Relaxed point defects in RuSi (P213)

Each is one defect in a periodic cell, named by the atoms that it adds and removes. Nearby atoms may have rearranged, and its site needn't be the most stable one. Unless it was free, the lattice is the bulk crystal's, which may come from another functional.

Li in place of one Ru atom (LiRu79Si80, charge -1), relaxed in r2SCAN:
160
Lattice="4.7053 9.4105 9.4105 9.4105 -4.7053 9.4105 4.7053 9.4105 -9.4105" pbc="T T T"
Ru 6.529 8.915 -6.54
Si 5.131 7.486 -5.154
Si 7.487 9 -4.307
Si 7.479 13.702 -4.291
Ru 5.274 5.277 -4.136
Ru 5.283 9.97 -4.148
Ru 4.149 7.626 -2.921
Ru 8.851 7.625 -2.92
Ru 8.854 12.329 -2.91
Si 6.647 6.654 -2.769
Si 6.655 11.346 -2.765
Si 4.291 5.12 -1.938
Si 8.993 5.119 -1.942
Si 9.005 9.824 -1.936
Si 9.003 14.526 -1.936
Ru 6.491 4.143 -1.784
Ru 6.499 8.852 -1.787
Ru 11.204 8.857 -1.783
Ru 7.627 6.498 -0.565
Ru 12.369 6.455 -0.57
Ru 7.63 11.198 -0.558
Ru 2.873 1.823 -0.496
Si 5.105 2.777 -0.413
Si 5.122 7.476 -0.414
Si 9.836 7.477 -0.414
Si 9.831 12.173 -0.405
Li 0.448 0.446 0.445
Si 2.774 4.301 0.433
Si 7.476 4.298 0.414
Si 12.148 4.273 0.403
Si 7.48 8.998 0.416
Si 12.193 8.961 0.429
Si 7.47 13.697 0.419
Ru 5.278 5.277 0.571
Ru 9.981 5.28 0.561
Ru 5.276 9.975 0.571
Ru 9.986 9.971 0.576
Ru 9.972 14.679 0.58
Ru 4.154 2.926 1.798
Ru 8.85 2.921 1.786
Ru 4.145 7.625 1.791
Ru 8.853 7.625 1.79
Ru 13.621 7.575 1.823
Ru 8.852 12.328 1.794
Ru 8.843 17.068 1.751
Si 1.898 1.893 1.894
Si 6.648 1.946 1.94
Si 6.653 6.648 1.942
Si 11.393 6.64 1.922
Si 6.651 11.349 1.945
Si 11.357 11.35 1.941
Si 11.334 16.096 1.935
Si 4.301 0.428 2.775
Si 4.297 5.116 2.774
Si 9.005 5.122 2.766
Si 13.75 5.163 2.764
Si 9.005 9.821 2.776
Si 13.705 9.804 2.781
Si 8.998 14.536 2.776
Ru 6.504 4.147 2.923
Ru 11.2 4.143 2.916
Ru 6.501 8.847 2.922
Ru 11.205 8.84 2.916
Ru 11.201 13.552 2.924
Ru 2.93 1.801 4.149
Ru 7.629 1.792 4.143
Ru 7.63 6.495 4.146
Ru 12.335 6.494 4.148
Ru 7.629 11.199 4.147
Ru 12.328 11.195 4.141
Ru 12.321 15.91 4.136
Ru 12.332 1.791 4.157
Si 5.124 2.771 4.294
Si 9.833 2.768 4.293
Si 5.124 7.467 4.29
Si 9.831 7.471 4.297
Si 14.547 7.476 4.299
Si 9.827 12.179 4.297
Si 14.529 12.176 4.291
Si 7.48 -0.413 5.125
Si 7.48 4.294 5.125
Si 12.184 4.291 5.114
Si 7.482 8.996 5.131
Si 12.177 8.994 5.123
Si 7.474 13.706 5.126
Si 12.178 13.708 5.12
Ru 5.28 0.567 5.275
Ru 9.978 0.563 5.279
Ru 5.28 5.268 5.275
Ru 9.983 5.267 5.275
Ru 5.285 9.967 5.277
Ru 9.977 9.976 5.282
Ru 14.682 9.973 5.276
Ru 14.681 14.685 5.271
Ru 8.854 -1.792 6.493
Ru 8.853 2.918 6.499
Ru 4.133 7.611 6.484
Ru 8.862 7.624 6.499
Ru 13.556 7.62 6.499
Ru 8.844 12.323 6.498
Ru 13.545 12.328 6.491
Si 11.359 1.94 6.646
Si 11.353 6.65 6.646
Si 16.051 11.343 6.64
Si 6.651 -2.765 6.66
Si 6.654 1.936 6.653
Si 6.651 6.658 6.651
Si 6.643 11.333 6.685
Si 11.347 11.35 6.652
Si 8.999 0.405 7.478
Si 9 5.121 7.477
Si 13.706 5.119 7.47
Si 8.964 9.833 7.49
Si 13.702 9.822 7.477
Ru 11.203 -0.558 7.631
Ru 6.497 4.136 7.632
Ru 11.204 4.143 7.627
Ru 15.904 8.84 7.626
Ru 11.196 8.85 7.629
Ru 15.894 13.541 7.612
Ru 6.459 8.838 7.664
Ru 17.023 11.187 8.839
Ru 7.63 1.782 8.855
Ru 12.332 1.794 8.853
Ru 7.621 6.489 8.852
Ru 12.331 6.495 8.85
Ru 12.326 11.201 8.851
Si 9.872 -1.941 9.043
Si 9.827 2.763 8.999
Si 5.107 7.44 8.981
Si 9.819 7.474 8.997
Si 14.531 7.471 9.002
Si 14.529 12.174 8.997
Si 7.471 4.293 9.834
Si 12.179 4.296 9.829
Si 12.175 8.999 9.829
Si 7.471 9.042 9.873
Ru 9.974 0.553 9.989
Ru 9.977 5.271 9.983
Ru 9.967 9.983 9.976
Ru 14.681 9.974 9.984
Ru 8.852 2.916 11.202
Ru 8.857 7.627 11.199
Ru 13.554 7.622 11.203
Si 11.352 1.94 11.354
Si 11.351 6.649 11.354
Si 16.074 11.352 11.352
Si 8.997 5.121 12.181
Si 13.709 5.119 12.182
Si 13.708 9.825 12.183
Ru 11.214 -0.559 12.336
Ru 11.201 4.144 12.331
Ru 15.908 8.847 12.332
Ru 11.206 8.853 12.33
Ru 12.332 1.79 13.551
Ru 12.333 6.492 13.555
Si 9.825 7.474 13.698
Si 14.538 7.468 13.708
Si 12.177 4.294 14.531
Si 13.687 5.103 16.854

Li in place of one Ru atom (LiRu35Si36, charge -1), loosely relaxed in HSE06:
72
Lattice="0 -4.7053 -9.4105 -9.4105 0 4.7053 -4.7053 9.4105 0" pbc="T T T"
Ru -5.293 2.95 -7.663
Si -2.727 -2.766 -7.487
Si -5.148 -4.287 -6.638
Si -5.112 0.41 -6.638
Si -5.064 5.155 -6.646
Ru -7.628 -0.564 -6.48
Ru -2.914 -0.577 -6.492
Ru -7.635 4.138 -6.489
Ru -1.774 -2.929 -5.279
Ru -11.19 1.767 -5.27
Ru -6.482 1.785 -5.265
Ru -6.53 -2.889 -5.214
Si -4.279 2.78 -5.153
Si -8.961 -1.94 -5.072
Si -4.31 -1.929 -5.123
Si -9.004 2.759 -5.119
Li -8.953 -4.253 -4.254
Si -11.343 -0.444 -4.284
Si -6.641 -0.402 -4.286
Si -1.939 -0.406 -4.305
Si -11.344 4.339 -4.258
Si -6.649 4.291 -4.309
Ru -8.836 0.564 -4.12
Ru -4.121 0.586 -4.141
Ru -8.843 5.286 -4.14
Ru -4.11 5.275 -4.147
Ru -9.914 -1.832 -2.89
Ru -5.273 -1.773 -2.921
Ru -9.97 2.927 -2.926
Ru -5.27 2.925 -2.933
Ru -5.286 7.615 -2.939
Si -7.506 -2.804 -2.815
Si -12.187 1.984 -2.774
Si -7.463 1.95 -2.765
Si -2.764 1.955 -2.754
Si -7.47 6.651 -2.777
Si -5.106 5.116 -1.954
Si -9.818 0.389 -1.934
Si -5.117 0.408 -1.947
Si -9.811 5.128 -1.936
Ru -7.608 -0.56 -1.771
Ru -2.928 -0.581 -1.792
Ru -7.625 4.136 -1.786
Ru -12.284 4.206 -1.827
Ru -2.921 4.15 -1.777
Ru -1.749 1.746 -0.593
Ru -11.185 1.778 -0.591
Ru -6.475 1.788 -0.574
Ru -11.174 6.502 -0.569
Ru -6.489 6.473 -0.587
Si -8.98 -1.944 -0.412
Si -8.995 2.759 -0.413
Si -4.286 2.772 -0.406
Si -4.306 7.44 -0.421
Si -8.992 7.467 -0.402
Si -6.63 -0.412 0.411
Si -11.329 4.301 0.394
Si -6.646 4.286 0.406
Si -6.67 8.99 0.394
Ru -8.819 0.57 0.578
Ru -4.129 0.581 0.572
Ru -8.827 5.272 0.576
Ru -4.13 5.277 0.584
Ru -9.984 2.919 1.772
Ru -5.28 2.915 1.787
Ru -9.962 7.626 1.786
Si -12.165 6.661 1.946
Si -7.457 6.655 1.943
Si -7.47 1.931 1.977
Si -9.828 0.391 2.742
Si -9.824 5.109 2.765
Ru -12.361 8.82 2.96

Li in place of one Ru atom (LiRu35Si36, atomic moments summing to 0.9 μB), loosely relaxed in HSE06:
72
Lattice="0 -4.7053 -9.4105 -9.4105 0 4.7053 -4.7053 9.4105 0" pbc="T T T"
Ru -5.285 2.947 -7.66
Si -2.725 -2.765 -7.481
Si -5.139 -4.283 -6.64
Si -5.107 0.416 -6.641
Si -5.067 5.148 -6.635
Ru -7.62 -0.564 -6.483
Ru -2.905 -0.572 -6.497
Ru -7.629 4.14 -6.488
Ru -1.769 -2.925 -5.276
Ru -11.182 1.766 -5.27
Ru -6.477 1.785 -5.265
Ru -6.519 -2.89 -5.216
Si -4.272 2.784 -5.158
Si -8.952 -1.932 -5.075
Si -4.3 -1.921 -5.125
Si -8.997 2.764 -5.122
Li -8.95 -4.25 -4.252
Si -11.335 -0.444 -4.279
Si -6.63 -0.403 -4.29
Si -1.933 -0.408 -4.305
Si -11.33 4.334 -4.262
Si -6.643 4.29 -4.307
Ru -8.828 0.566 -4.121
Ru -4.113 0.59 -4.145
Ru -8.836 5.29 -4.14
Ru -4.108 5.278 -4.144
Ru -9.904 -1.829 -2.883
Ru -5.262 -1.769 -2.918
Ru -9.965 2.929 -2.926
Ru -5.264 2.93 -2.934
Ru -5.278 7.621 -2.937
Si -7.488 -2.808 -2.818
Si -7.455 1.947 -2.767
Si -12.18 1.982 -2.773
Si -2.756 1.956 -2.754
Si -7.467 6.651 -2.773
Si -5.107 0.421 -1.952
Si -5.104 5.118 -1.95
Si -9.809 0.4 -1.936
Si -9.803 5.131 -1.937
Ru -7.597 -0.566 -1.778
Ru -2.917 -0.572 -1.795
Ru -7.618 4.135 -1.785
Ru -12.276 4.211 -1.824
Ru -2.912 4.152 -1.777
Ru -11.178 1.779 -0.589
Ru -6.47 1.789 -0.575
Ru -1.743 1.755 -0.583
Ru -11.169 6.503 -0.57
Ru -6.489 6.478 -0.587
Si -8.97 -1.939 -0.41
Si -8.988 2.766 -0.413
Si -4.277 2.775 -0.407
Si -4.303 7.441 -0.423
Si -8.986 7.475 -0.405
Si -6.623 -0.41 0.413
Si -11.324 4.306 0.405
Si -6.642 4.291 0.411
Si -6.665 8.99 0.398
Ru -8.812 0.572 0.576
Ru -4.124 0.582 0.571
Ru -8.826 5.276 0.576
Ru -4.125 5.281 0.582
Ru -9.976 2.92 1.771
Ru -5.271 2.919 1.785
Ru -9.956 7.627 1.788
Si -12.157 6.659 1.948
Si -7.455 6.658 1.944
Si -7.46 1.931 1.974
Si -9.824 0.4 2.74
Si -9.816 5.112 2.765
Ru -12.355 8.822 2.964
